Relaxed structures from a DFT study of Ru on Pd's site in free-standing monolayer PdSe2 (pentagonal)

They can include metastable forms and reference structures, such as a clean host or a free molecule. Learned potentials proposed many of the starting structures, and made any amorphous part.

A slab (Pd23RuSe48, charge +2), relaxed in r2SCAN+rVV10:
72
Lattice="16.9274 11.692 0 -16.9274 11.692 0 0 0 18" pbc="T T F"
Se 0.043 1.446 7.767
Se -8.487 10.159 8.19
Se -6.879 13.065 8.244
Se -2.63 4.195 8.316
Se -6.854 7.19 8.258
Se 10.042 7.241 8.327
Se 13.915 10.048 8.256
Se -2.752 10.137 8.302
Se 10.074 13.093 8.302
Se -12.721 13.179 8.274
Se -8.488 16.033 8.257
Se -2.828 15.957 8.333
Se -1.096 7.194 8.432
Se 8.422 10.174 8.38
Se -1.181 13.071 8.426
Se 8.504 15.999 8.417
Se -1.235 18.866 8.358
Se 4.344 18.946 8.467
Se 2.793 4.436 8.586
Se 4.376 7.297 8.59
Se 2.802 10.185 8.635
Se 4.395 13.116 8.574
Se 2.777 16.047 8.602
Se -14.265 10.37 8.737
Pd -9.124 12.4 8.935
Pd -3.347 6.469 9.012
Pd -6.26 9.431 8.963
Pd -6.283 15.286 9.018
Pd -0.799 21.159 9.029
Pd -0.327 3.605 9.064
Pd 5.02 3.666 9.097
Pd -9.071 6.562 9.084
Pd 7.846 6.553 9.116
Pd -11.991 9.525 9.104
Pd 10.647 9.46 9.101
Pd -3.435 12.355 9.062
Ru -14.973 12.629 9.097
Pd 10.762 15.29 9.085
Pd -3.469 18.179 9.088
Pd -0.597 9.454 9.248
Pd 13.608 12.242 9.236
Pd 7.877 12.41 9.17
Pd -0.636 15.308 9.217
Pd 5.042 9.506 9.325
Pd 2.185 12.419 9.349
Pd 5.028 15.358 9.277
Pd 2.147 18.294 9.313
Pd 2.199 6.604 9.434
Se 16.201 11.861 9.616
Se -4.037 8.709 9.712
Se -9.724 8.831 9.728
Se -5.67 11.653 9.742
Se -11.365 11.784 9.726
Se -5.58 5.838 9.775
Se 11.315 11.706 9.777
Se -9.675 14.611 9.754
Se -4.082 14.575 9.817
Se -5.689 17.496 9.82
Se -3.886 2.879 9.854
Se 5.665 17.602 9.942
Se -4.102 20.388 9.868
Se 5.683 5.835 9.957
Se 7.291 8.781 9.953
Se -0.062 11.705 10.028
Se 5.689 11.738 10.038
Se 7.281 14.642 9.95
Se -0.092 17.557 9.995
Se 1.359 20.529 9.955
Se -0.066 5.821 10.086
Se 1.55 14.646 10.096
Se 1.782 3.008 10.233
Se 1.577 8.83 10.175

A slab (Pd23RuSe48, charge +2, net moment 4 μB), relaxed in r2SCAN+rVV10:
72
Lattice="16.9274 11.692 0 -16.9274 11.692 0 0 0 18" pbc="T T F"
Se -2.866 4.312 8.234
Se 2.834 4.349 8.228
Se -6.86 7.231 8.214
Se 10.062 7.244 8.235
Se -1.244 7.25 8.182
Se 4.432 7.254 8.243
Se -8.474 10.17 8.216
Se -2.847 10.164 8.181
Se 2.817 10.17 8.206
Se -6.856 13.09 8.188
Se -1.224 13.083 8.186
Se 4.429 13.097 8.25
Se -8.475 16.026 8.215
Se -2.847 16.006 8.202
Se 2.81 16.004 8.24
Se -1.231 18.922 8.227
Se -1.248 1.41 8.278
Se 14.064 10.149 8.26
Se 8.444 10.168 8.255
Se -12.505 13.076 8.288
Se 10.066 13.08 8.255
Se 8.447 16.003 8.251
Se 4.423 18.926 8.291
Se -14.128 10.166 8.377
Pd -0.626 9.476 8.936
Pd -3.442 12.393 8.946
Pd 5.046 3.638 8.995
Pd -0.646 3.651 8.999
Pd -9.075 6.544 8.995
Pd -3.449 6.55 8.976
Pd 2.198 6.569 8.964
Pd 7.848 6.554 9.002
Pd -11.885 9.457 9.046
Pd -6.258 9.471 8.96
Pd 5.027 9.478 9.008
Pd 10.661 9.469 9.013
Pd -9.063 12.4 8.979
Pd 2.202 12.395 8.974
Pd 7.846 12.393 9.019
Pd 13.475 12.387 9.027
Pd -6.259 15.317 8.968
Pd -0.627 15.307 8.957
Pd 5.027 15.316 9.021
Pd 10.663 15.317 9.011
Pd -3.449 18.232 8.982
Pd 2.198 18.222 9.026
Pd -0.651 21.132 9.034
Ru -14.688 12.406 9.162
Se 1.587 2.976 9.717
Se -0.035 5.893 9.71
Se -9.652 8.776 9.75
Se -4.04 8.785 9.714
Se 1.592 8.796 9.723
Se -5.659 11.706 9.719
Se -0.025 11.696 9.7
Se -9.656 14.639 9.746
Se -4.041 14.615 9.719
Se 1.587 14.618 9.746
Se -0.034 17.522 9.741
Se -0.001 23.372 9.73
Se -4.052 2.93 9.776
Se -5.664 5.865 9.757
Se 5.632 5.862 9.763
Se 7.244 8.783 9.772
Se -11.252 11.689 9.772
Se 5.623 11.707 9.768
Se 11.26 11.698 9.789
Se 7.247 14.624 9.775
Se -5.662 17.542 9.751
Se 5.644 17.539 9.786
Se 1.558 20.42 9.819
Se -4.056 20.45 9.779

A slab (Pd23RuSe48, net moment 2 μB), relaxed in r2SCAN+rVV10:
72
Lattice="16.9274 11.692 0 -16.9274 11.692 0 0 0 18" pbc="T T F"
Se 2.834 4.358 8.232
Se -1.238 7.249 8.246
Se -8.468 10.161 8.231
Se -12.507 13.104 8.189
Se -6.854 13.09 8.239
Se -8.469 16.018 8.243
Se -1.242 1.384 8.285
Se -2.853 4.315 8.271
Se -6.865 7.237 8.258
Se 10.063 7.245 8.257
Se 4.429 7.259 8.26
Se -14.124 10.16 8.295
Se -2.842 10.165 8.255
Se 2.812 10.171 8.265
Se 8.446 10.168 8.266
Se 14.078 10.168 8.275
Se -1.228 13.083 8.252
Se 4.42 13.086 8.279
Se 10.058 13.088 8.275
Se -2.84 16.007 8.256
Se 2.81 15.998 8.268
Se 8.447 16.007 8.269
Se -1.236 18.927 8.256
Se 4.415 18.919 8.275
Pd -0.632 3.633 9.004
Pd 5.042 3.638 8.977
Pd -9.081 6.548 9.019
Pd -3.446 6.549 9.025
Pd 2.207 6.565 9.001
Pd 7.848 6.552 9.016
Pd -11.896 9.461 9.007
Pd -6.26 9.469 9.011
Pd -0.625 9.474 9.011
Pd 5.026 9.479 9.034
Pd 10.66 9.471 9.028
Ru -14.721 12.392 8.998
Pd -9.069 12.393 8.985
Pd -3.443 12.393 9.018
Pd 2.2 12.394 9.028
Pd 7.843 12.395 9.034
Pd 13.469 12.393 9.043
Pd -6.259 15.317 9.012
Pd -0.625 15.31 9.013
Pd 5.025 15.313 9.037
Pd 10.661 15.318 9.037
Pd -3.448 18.235 9.02
Pd 2.195 18.222 9.025
Pd -0.641 21.151 9.037
Se 1.599 2.929 9.692
Se -0.012 5.862 9.749
Se -11.291 11.711 9.724
Se -9.681 14.619 9.75
Se -4.055 2.932 9.804
Se -5.661 5.857 9.791
Se 5.635 5.858 9.773
Se -9.68 8.784 9.761
Se -4.047 8.78 9.782
Se 1.59 8.784 9.776
Se 7.242 8.777 9.787
Se -5.66 11.7 9.772
Se -0.02 11.7 9.776
Se 5.63 11.704 9.803
Se 11.258 11.697 9.801
Se 16.918 11.686 9.811
Se -4.047 14.622 9.78
Se 1.589 14.619 9.786
Se 7.241 14.623 9.798
Se -5.662 17.544 9.781
Se -0.026 17.534 9.775
Se 5.635 17.543 9.794
Se 1.572 20.438 9.774
Se -4.055 20.462 9.789

A slab (Pd23RuSe48, net moment 2 μB), relaxed in r2SCAN+rVV10:
72
Lattice="16.9274 11.692 0 -16.9274 11.692 0 0 0 18" pbc="T T F"
Se 1.464 2.76 7.758
Se 3.157 4.498 7.792
Se -1.465 1.311 8.033
Se -1.327 7.279 8.319
Se -14.052 10.154 8.349
Se -12.342 13.071 8.282
Se -2.994 4.339 8.382
Se 4.547 7.32 8.358
Pd -0.69 3.6 8.47
Se 13.994 10.119 8.479
Se 2.852 10.21 8.462
Se -2.874 10.189 8.603
Se -1.244 13.096 8.637
Se 4.44 13.109 8.641
Se 2.815 16.011 8.641
Se -1.269 18.92 8.579
Se 4.442 18.909 8.583
Se -6.877 7.246 8.704
Se 10.068 7.247 8.711
Se -8.451 10.177 8.705
Se 8.452 10.179 8.696
Se -6.848 13.095 8.73
Se 10.032 13.091 8.7
Se -8.449 16.014 8.669
Se -2.856 16.004 8.683
Se 8.441 16.018 8.73
Pd 2.262 6.523 8.776
Ru -14.659 12.446 8.77
Pd 5.039 3.634 9.086
Pd -0.657 21.203 9.137
Pd -0.618 9.439 9.183
Pd 13.421 12.382 9.196
Pd -3.45 6.548 9.279
Pd -11.886 9.471 9.277
Pd 5.03 9.497 9.31
Pd 2.206 12.389 9.326
Pd 2.197 18.264 9.313
Se 0.083 5.68 9.412
Pd 7.834 6.552 9.394
Pd -9.079 12.409 9.427
Pd -3.439 12.399 9.444
Pd -0.62 15.321 9.397
Pd 5.02 15.329 9.437
Pd 10.668 15.32 9.434
Pd -3.453 18.241 9.427
Pd -9.094 6.56 9.464
Pd -6.246 9.468 9.465
Pd 10.664 9.481 9.456
Pd 7.827 12.4 9.469
Pd -6.254 15.323 9.491
Se 0.003 0.15 9.557
Se 1.606 8.652 9.779
Se 1.559 20.546 9.9
Se -3.992 2.92 10.021
Se 5.558 5.861 9.957
Se -11.345 11.726 10.005
Se -4.004 8.76 10.144
Se 0.009 11.63 10.052
Se -9.766 14.644 10.118
Se 1.592 14.607 10.138
Se -0.005 17.575 10.1
Se -4.019 20.492 10.149
Se -5.618 5.851 10.177
Se -9.723 8.797 10.18
Se 7.204 8.771 10.163
Se -5.638 11.693 10.239
Se 5.596 11.699 10.182
Se 11.291 11.713 10.19
Se -4.031 14.625 10.239
Se 7.219 14.627 10.238
Se -5.654 17.558 10.242
Se 5.6 17.569 10.186

A slab (Pd23RuSe48, charge +1, net moment 3 μB), relaxed in r2SCAN+rVV10:
72
Lattice="16.9274 11.692 0 -16.9274 11.692 0 0 0 18" pbc="T T F"
Se 2.836 4.347 8.233
Se -6.864 7.234 8.234
Se -1.249 7.254 8.18
Se 4.425 7.251 8.237
Se -8.474 10.167 8.235
Se -2.846 10.172 8.189
Se 2.823 10.173 8.205
Se -6.861 13.087 8.22
Se -1.229 13.088 8.19
Se 4.428 13.091 8.237
Se -8.472 16.02 8.226
Se -2.848 16.011 8.22
Se 2.815 16.007 8.249
Se -1.251 1.414 8.3
Se -2.862 4.314 8.254
Se 10.06 7.245 8.259
Se 14.06 10.147 8.286
Se 8.45 10.164 8.251
Se -12.491 13.067 8.273
Se 10.06 13.09 8.265
Se 8.448 15.999 8.258
Se -1.232 18.923 8.253
Se 4.426 18.922 8.292
Se -14.12 10.177 8.388
Pd -0.626 9.479 8.939
Pd 5.043 3.632 9.002
Pd -0.643 3.653 9.017
Pd -9.076 6.541 9.01
Pd -3.449 6.553 8.988
Pd 2.196 6.567 8.962
Pd 7.845 6.553 9.007
Pd -6.258 9.47 8.979
Pd 5.03 9.477 8.999
Pd 10.659 9.47 9.032
Pd -9.065 12.398 9.006
Pd -3.441 12.397 8.966
Pd 2.203 12.394 8.972
Pd 7.843 12.391 9.015
Pd 13.475 12.386 9.048
Pd -6.26 15.315 8.988
Pd -0.628 15.309 8.971
Pd 5.027 15.313 9.021
Pd 10.662 15.32 9.03
Pd -3.447 18.234 9.014
Pd 2.201 18.223 9.033
Pd -0.651 21.135 9.05
Pd -11.884 9.455 9.055
Ru -14.664 12.406 9.208
Se 1.59 2.975 9.722
Se -0.036 5.901 9.719
Se -4.038 8.79 9.729
Se 1.59 8.796 9.714
Se -5.651 11.7 9.74
Se -0.022 11.702 9.711
Se -4.043 14.62 9.746
Se 1.585 14.612 9.744
Se 0.019 23.368 9.726
Se -4.054 2.932 9.798
Se -5.661 5.867 9.772
Se 5.63 5.861 9.758
Se -9.658 8.771 9.771
Se 7.243 8.784 9.779
Se -11.26 11.688 9.791
Se 5.623 11.703 9.768
Se 11.255 11.702 9.796
Se -9.663 14.638 9.763
Se 7.24 14.617 9.785
Se -5.66 17.536 9.768
Se -0.025 17.522 9.765
Se 5.644 17.534 9.798
Se 1.56 20.421 9.82
Se -4.064 20.452 9.809

A slab (Pd23RuSe48, charge +1, net moment 3 μB), relaxed in r2SCAN+rVV10:
72
Lattice="16.9274 11.692 0 -16.9274 11.692 0 0 0 18" pbc="T T F"
Se 1.479 2.774 7.777
Se 3.167 4.503 7.801
Se -1.491 1.344 7.991
Se -1.332 7.287 8.293
Se -12.337 13.05 8.344
Pd -0.693 3.615 8.444
Se -3.002 4.347 8.356
Se 4.538 7.318 8.366
Se 13.958 10.098 8.44
Se -14.052 10.19 8.47
Se 2.855 10.207 8.459
Se -1.268 18.904 8.529
Se -2.873 10.189 8.566
Se -1.241 13.091 8.6
Se 4.441 13.108 8.63
Se -8.452 16.016 8.632
Se -2.865 15.995 8.63
Se 2.818 16.016 8.634
Se 4.453 18.914 8.605
Se -6.876 7.243 8.669
Se 10.06 7.25 8.687
Se -8.453 10.181 8.683
Se 8.446 10.175 8.674
Se -6.849 13.09 8.691
Se 10.028 13.094 8.666
Se 8.439 16.015 8.709
Pd 2.253 6.523 8.778
Ru -14.654 12.506 8.892
Pd 5.048 3.634 9.099
Pd -0.682 21.183 9.096
Pd -0.62 9.443 9.163
Pd 13.417 12.376 9.161
Pd -3.456 6.553 9.253
Pd -11.88 9.473 9.327
Pd 5.033 9.496 9.311
Pd 2.205 12.389 9.313
Pd 2.197 18.266 9.31
Se 0.01 0.126 9.391
Se 0.061 5.693 9.407
Pd -9.088 6.558 9.447
Pd 7.833 6.553 9.375
Pd -6.246 9.468 9.43
Pd 10.66 9.482 9.435
Pd -9.072 12.412 9.422
Pd -3.439 12.399 9.404
Pd 7.825 12.399 9.447
Pd -6.256 15.321 9.448
Pd -0.626 15.318 9.354
Pd 5.021 15.33 9.431
Pd 10.668 15.322 9.407
Pd -3.454 18.237 9.384
Se 1.601 8.657 9.778
Se 1.519 20.528 9.906
Se -3.993 2.918 9.993
Se 5.564 5.862 9.957
Se 0.002 11.635 10.033
Se -4.005 8.766 10.112
Se -11.319 11.722 10.059
Se 1.581 14.608 10.117
Se -9.739 14.66 10.115
Se -0.017 17.569 10.069
Se -4.027 20.483 10.128
Se -5.625 5.857 10.154
Se -9.699 8.794 10.175
Se 7.214 8.776 10.16
Se -5.637 11.693 10.204
Se 5.597 11.702 10.173
Se 11.284 11.719 10.16
Se -4.032 14.626 10.198
Se 7.223 14.625 10.223
Se -5.65 17.552 10.198
Se 5.612 17.563 10.194

A slab (Pd23RuSe48, charge +1, net moment 3 μB), relaxed in HSE06:
72
Lattice="17.0428 11.6918 0 -17.0428 11.6918 0 0 0 17" pbc="T T F"
Se -1.271 7.255 7.706
Se -2.854 10.168 7.719
Se 2.851 10.168 7.738
Se -6.916 13.082 7.748
Se -1.247 13.085 7.721
Se -2.858 16.004 7.746
Se -1.279 1.425 7.797
Se -2.873 4.312 7.777
Se 2.88 4.352 7.752
Se -6.922 7.23 7.757
Se 4.444 7.246 7.767
Se 10.116 7.241 7.784
Se 14.156 10.135 7.792
Se -8.52 10.165 7.763
Se 8.515 10.159 7.779
Se -12.57 13.055 7.823
Se 4.447 13.085 7.765
Se 10.116 13.085 7.786
Se -8.52 16.016 7.756
Se 2.842 16.003 7.773
Se 8.515 15.997 7.781
Se -1.251 18.914 7.772
Se 4.452 18.915 7.813
Se -14.207 10.169 7.916
Pd -0.631 9.48 8.449
Pd 5.083 3.63 8.515
Pd -0.652 3.66 8.511
Pd -9.138 6.539 8.513
Pd -3.476 6.554 8.489
Pd 2.21 6.568 8.472
Pd 7.898 6.551 8.514
Pd -6.301 9.468 8.484
Pd 5.063 9.475 8.51
Pd 10.73 9.468 8.534
Pd -9.122 12.396 8.521
Pd -3.464 12.396 8.473
Pd 2.217 12.393 8.48
Pd 7.896 12.39 8.52
Pd 13.563 12.383 8.533
Pd -6.302 15.313 8.493
Pd -0.632 15.309 8.476
Pd 5.06 15.311 8.523
Pd 10.734 15.318 8.529
Pd -3.472 18.231 8.514
Pd 2.218 18.223 8.53
Pd -0.661 21.132 8.529
Pd -11.963 9.451 8.559
Ru -14.765 12.408 8.723
Se 1.588 2.984 9.173
Se -0.033 5.906 9.201
Se 5.677 5.863 9.248
Se -4.077 8.791 9.214
Se 1.59 8.797 9.202
Se -17.025 11.683 9.152
Se -5.679 11.701 9.224
Se -0.012 11.705 9.2
Se -4.081 14.621 9.231
Se 1.586 14.616 9.227
Se -5.689 17.538 9.249
Se -0.012 17.527 9.244
Se -4.094 2.929 9.272
Se -5.691 5.868 9.253
Se -9.736 8.773 9.252
Se 7.282 8.785 9.263
Se -11.315 11.679 9.291
Se 5.672 11.705 9.253
Se 11.344 11.704 9.271
Se -9.733 14.642 9.255
Se 7.279 14.62 9.265
Se 5.694 17.534 9.28
Se 1.549 20.423 9.294
Se -4.102 20.453 9.285

A slab (Pd23RuSe48, charge +1, net moment 3 μB), relaxed in HSE06:
72
Lattice="17.0428 11.6918 0 -17.0428 11.6918 0 0 0 17" pbc="T T F"
Se 3.173 4.508 7.329
Se 1.494 2.809 7.36
Se -1.475 1.363 7.484
Se -1.348 7.291 7.802
Se -12.442 13.035 7.849
Se -3.001 4.345 7.858
Se 4.536 7.302 7.868
Se 14.076 10.092 7.887
Pd -0.695 3.63 7.977
Se -14.143 10.159 8
Se 2.874 10.198 7.972
Se -1.277 18.891 7.998
Se 10.119 7.241 8.138
Se -2.881 10.181 8.065
Se 8.512 10.169 8.135
Se -1.257 13.082 8.091
Se 4.456 13.098 8.13
Se 10.085 13.092 8.134
Se -8.499 16.007 8.097
Se -2.871 15.983 8.101
Se 2.848 16.005 8.136
Se 4.479 18.899 8.12
Se -6.935 7.236 8.166
Se -8.507 10.168 8.179
Se -6.907 13.078 8.17
Se 8.503 16.009 8.201
Pd 2.254 6.531 8.303
Ru -14.767 12.489 8.387
Pd -0.687 21.17 8.545
Pd 5.09 3.632 8.564
Pd 13.52 12.37 8.6
Pd -3.483 6.554 8.732
Pd -0.627 9.449 8.656
Se 0.009 0.109 8.829
Pd 7.89 6.547 8.817
Pd -11.958 9.46 8.821
Pd 5.066 9.487 8.779
Pd 2.217 12.388 8.799
Pd -0.632 15.313 8.819
Pd -3.476 18.23 8.818
Pd 2.213 18.254 8.789
Se 0.043 5.727 8.914
Pd -9.148 6.551 8.931
Pd -6.291 9.464 8.903
Pd 10.733 9.475 8.861
Pd -9.134 12.406 8.886
Pd -3.464 12.397 8.871
Pd 7.882 12.391 8.903
Pd -6.298 15.316 8.892
Pd 5.057 15.319 8.913
Pd 10.739 15.316 8.869
Se 1.6 8.674 9.27
Se -4.037 2.907 9.432
Se 5.624 5.854 9.401
Se 1.508 20.511 9.374
Se 0.004 11.647 9.498
Se -11.38 11.718 9.516
Se -9.804 14.662 9.546
Se -0.013 17.567 9.511
Se -4.065 20.48 9.528
Se -5.657 5.853 9.604
Se -9.769 8.792 9.641
Se -4.048 8.768 9.569
Se 7.262 8.772 9.581
Se -5.669 11.696 9.646
Se 5.653 11.693 9.616
Se 11.379 11.712 9.564
Se -4.073 14.629 9.629
Se 1.578 14.61 9.574
Se -5.679 17.554 9.611
Se 7.269 14.617 9.671
Se 5.667 17.552 9.662

A slab (Pd23RuSe48, net moment 2 μB), relaxed in HSE06:
72
Lattice="17.0428 11.6918 0 -17.0428 11.6918 0 0 0 17" pbc="T T F"
Se 2.861 4.347 7.748
Se -1.254 7.244 7.742
Se -8.518 10.159 7.734
Se -2.848 10.162 7.742
Se -12.592 13.1 7.706
Se -6.911 13.088 7.733
Se -1.243 13.082 7.744
Se -8.517 16.017 7.748
Se -1.259 1.38 7.81
Se -2.859 4.308 7.78
Se -6.924 7.232 7.761
Se 10.122 7.243 7.771
Se 4.448 7.252 7.769
Se -14.212 10.149 7.811
Se 2.843 10.167 7.768
Se 8.514 10.166 7.786
Se 14.183 10.164 7.794
Se 4.443 13.084 7.788
Se 10.116 13.084 7.798
Se -2.847 16.007 7.754
Se 2.842 15.998 7.778
Se 8.515 16.002 7.786
Se -1.253 18.926 7.767
Se 4.436 18.917 7.793
Pd -0.636 3.632 8.501
Pd 5.077 3.635 8.472
Pd -9.143 6.547 8.508
Pd -3.468 6.549 8.5
Pd 2.221 6.563 8.487
Pd 7.902 6.552 8.504
Pd -11.975 9.463 8.498
Pd -6.302 9.469 8.482
Pd -0.628 9.474 8.481
Pd 5.059 9.477 8.521
Pd 10.733 9.47 8.526
Ru -14.825 12.393 8.502
Pd -9.128 12.395 8.467
Pd -3.463 12.392 8.482
Pd 2.216 12.394 8.507
Pd 7.895 12.395 8.532
Pd 13.561 12.393 8.539
Pd -6.301 15.317 8.487
Pd -0.627 15.311 8.491
Pd 5.06 15.314 8.529
Pd 10.735 15.318 8.529
Pd -3.47 18.234 8.506
Pd 2.21 18.224 8.518
Pd -0.646 21.151 8.531
Se 1.6 2.945 9.185
Se -5.687 5.863 9.249
Se -0.005 5.868 9.21
Se 5.683 5.859 9.239
Se -9.754 8.788 9.224
Se -4.083 8.785 9.225
Se 1.59 8.787 9.231
Se -11.352 11.715 9.191
Se -5.684 11.703 9.215
Se -0.011 11.702 9.225
Se -9.752 14.623 9.212
Se -4.082 14.622 9.227
Se 1.589 14.621 9.244
Se -5.689 17.544 9.243
Se -0.016 17.537 9.238
Se -4.091 2.937 9.273
Se 7.279 8.779 9.257
Se 5.675 11.705 9.27
Se 11.346 11.699 9.278
Se 17.026 11.687 9.294
Se 7.279 14.626 9.271
Se 5.685 17.545 9.265
Se 1.571 20.441 9.252
Se -4.093 20.462 9.261

A slab (Pd23RuSe48, net moment 2 μB), relaxed in HSE06:
72
Lattice="17.0428 11.6918 0 -17.0428 11.6918 0 0 0 17" pbc="T T F"
Se 1.464 2.79 7.316
Se 3.143 4.499 7.315
Se -1.452 1.325 7.541
Se -12.445 13.058 7.731
Se -1.339 7.277 7.838
Se -2.998 4.337 7.892
Se 4.538 7.307 7.857
Se -14.139 10.119 7.866
Se 14.114 10.123 7.927
Pd -0.695 3.611 8.003
Se 2.868 10.199 7.985
Se -1.275 18.91 8.034
Se 10.125 7.241 8.139
Se -2.878 10.176 8.09
Se -1.254 13.084 8.118
Se 4.452 13.097 8.149
Se -8.497 16.006 8.092
Se -2.857 15.993 8.129
Se 2.846 16 8.145
Se 4.462 18.895 8.095
Se -6.935 7.234 8.183
Se -8.503 10.157 8.159
Se 8.515 10.174 8.154
Ru -14.769 12.43 8.24
Se -6.901 13.083 8.159
Se 10.088 13.087 8.171
Se 8.503 16.008 8.216
Pd 2.261 6.53 8.302
Pd 5.078 3.625 8.519
Pd 13.52 12.379 8.644
Pd -0.658 21.195 8.584
Pd -0.625 9.442 8.68
Pd -3.479 6.549 8.76
Pd 7.891 6.544 8.81
Pd -11.962 9.46 8.751
Pd 5.062 9.486 8.78
Pd -9.136 12.4 8.839
Pd 2.216 12.386 8.819
Pd -0.625 15.316 8.849
Pd -3.473 18.235 8.839
Pd 2.209 18.253 8.791
Se 0.067 5.705 8.925
Pd -9.154 6.553 8.933
Pd -6.292 9.464 8.907
Pd 10.736 9.474 8.874
Pd -3.463 12.395 8.884
Pd 7.881 12.392 8.926
Pd -6.297 15.318 8.894
Pd 5.055 15.319 8.921
Pd 10.736 15.313 8.896
Se -0.002 0.132 9.018
Se 1.602 8.666 9.279
Se 5.623 5.846 9.379
Se -11.403 11.733 9.413
Se 1.555 20.533 9.358
Se -4.042 2.912 9.469
Se 0.007 11.641 9.517
Se -9.827 14.639 9.502
Se -0.009 17.573 9.532
Se -4.058 20.488 9.537
Se -5.656 5.85 9.621
Se -9.786 8.8 9.619
Se -4.052 8.766 9.589
Se 7.253 8.761 9.575
Se -5.674 11.699 9.641
Se 5.652 11.688 9.63
Se 11.38 11.703 9.599
Se -4.075 14.628 9.636
Se 1.585 14.61 9.595
Se -5.683 17.555 9.622
Se 5.657 17.561 9.648
Se 7.264 14.62 9.685

A slab (Pd23RuSe48, charge +2, net moment 2 μB), relaxed in HSE06:
72
Lattice="17.0428 11.6918 0 -17.0428 11.6918 0 0 0 17" pbc="T T F"
Se -6.919 7.229 7.738
Se -1.262 7.246 7.707
Se -2.864 10.149 7.701
Se -8.522 10.171 7.746
Se 2.846 10.167 7.729
Se -6.922 13.089 7.719
Se -1.244 13.082 7.711
Se -2.855 16.002 7.722
Se 2.844 16.008 7.748
Se -1.252 18.92 7.737
Se -1.27 1.424 7.789
Se -2.871 4.304 7.759
Se 2.874 4.347 7.77
Se 4.452 7.247 7.777
Se 10.117 7.232 7.766
Se 14.162 10.14 7.761
Se 8.509 10.164 7.788
Se -12.574 13.059 7.844
Se 4.455 13.094 7.764
Se 10.123 13.072 7.772
Se -8.529 16.018 7.765
Se 8.516 16.004 7.767
Se 4.447 18.929 7.809
Se -14.209 10.176 7.935
Pd -0.634 9.473 8.435
Pd -3.467 12.387 8.435
Pd -0.626 15.309 8.445
Pd 5.081 3.633 8.533
Pd -0.651 3.656 8.511
Pd -9.137 6.545 8.495
Pd -3.474 6.546 8.475
Pd 2.213 6.569 8.481
Pd 7.9 6.551 8.522
Pd -6.302 9.471 8.467
Pd 5.059 9.478 8.516
Pd 10.733 9.464 8.512
Pd -9.121 12.399 8.51
Pd 2.222 12.398 8.472
Pd 7.898 12.394 8.52
Pd 13.566 12.383 8.516
Pd -6.302 15.316 8.482
Pd 5.062 15.318 8.512
Pd 10.736 15.313 8.503
Pd -3.474 18.231 8.479
Pd 2.213 18.225 8.513
Pd -0.661 21.132 8.511
Pd -11.961 9.458 8.563
Ru -14.767 12.411 8.762
Se 1.585 2.992 9.207
Se -5.693 5.862 9.234
Se -0.031 5.901 9.202
Se -9.726 8.779 9.238
Se -4.081 8.78 9.196
Se 1.59 8.802 9.204
Se -5.686 11.71 9.197
Se -0.012 11.695 9.16
Se 5.67 11.714 9.249
Se -4.073 14.611 9.193
Se 1.595 14.629 9.212
Se 7.287 14.629 9.243
Se -5.688 17.543 9.239
Se -0.026 17.527 9.21
Se 0.008 23.373 9.159
Se -4.092 2.927 9.255
Se 5.677 5.866 9.266
Se 7.28 8.785 9.256
Se -11.307 11.681 9.299
Se 11.349 11.697 9.261
Se -9.732 14.639 9.262
Se 5.692 17.543 9.256
Se 1.543 20.42 9.296
Se -4.093 20.452 9.25

A slab (Pd23RuSe48, charge -1, net moment 1 μB), relaxed in r2SCAN+rVV10:
72
Lattice="16.9274 11.692 0 -16.9274 11.692 0 0 0 18" pbc="T T F"
Se -1.253 1.397 8.236
Se -2.862 4.331 8.227
Se 2.81 4.341 8.229
Se 10.066 7.243 8.208
Se 4.425 7.258 8.23
Se -8.468 10.149 8.242
Se -14.098 10.187 8.232
Se 8.446 10.174 8.229
Se 14.096 10.183 8.213
Se -12.538 13.113 8.215
Se -6.852 13.089 8.216
Se -1.225 13.078 8.237
Se 10.055 13.09 8.247
Se -8.477 16.009 8.227
Se -2.833 16.005 8.229
Se 2.812 16.003 8.242
Se 8.446 16.01 8.241
Se -1.234 18.917 8.214
Se -6.864 7.241 8.256
Se -1.228 7.243 8.258
Se -2.84 10.158 8.26
Se 2.803 10.169 8.253
Se 4.416 13.088 8.257
Se 4.4 18.941 8.258
Pd -0.633 3.629 8.974
Pd 5.033 3.641 8.974
Pd -9.081 6.546 9.007
Pd -3.446 6.551 9.02
Pd 2.212 6.564 8.989
Pd 7.851 6.552 8.977
Pd -11.893 9.467 9.007
Pd -6.255 9.47 9.012
Pd -0.622 9.472 9.015
Pd 5.022 9.479 9.002
Pd 10.662 9.47 8.978
Ru -14.725 12.392 8.975
Pd -9.063 12.387 8.975
Pd -3.44 12.39 9.003
Pd 2.2 12.395 9.012
Pd 7.841 12.398 9.005
Pd 13.466 12.399 8.994
Pd -6.26 15.318 8.984
Pd -0.62 15.308 8.992
Pd 5.024 15.315 9.01
Pd 10.658 15.317 9.009
Pd -3.447 18.234 8.975
Pd 2.189 18.225 9.002
Pd -0.631 21.148 8.976
Se 1.578 2.902 9.725
Se 0.007 5.839 9.744
Se 5.641 5.867 9.743
Se 7.24 8.775 9.742
Se -11.277 11.706 9.725
Se -9.695 14.608 9.735
Se -5.664 17.55 9.741
Se -0.031 17.537 9.747
Se -4.045 20.47 9.72
Se 1.588 20.454 9.734
Se 0.015 23.367 9.735
Se -4.05 2.937 9.758
Se -5.659 5.85 9.779
Se -9.67 8.773 9.779
Se -4.045 8.779 9.792
Se 1.593 8.78 9.772
Se -5.658 11.706 9.755
Se -0.016 11.7 9.767
Se 5.63 11.703 9.775
Se 11.261 11.692 9.763
Se -4.048 14.623 9.751
Se 1.594 14.623 9.763
Se 7.241 14.626 9.768
Se 5.626 17.548 9.762
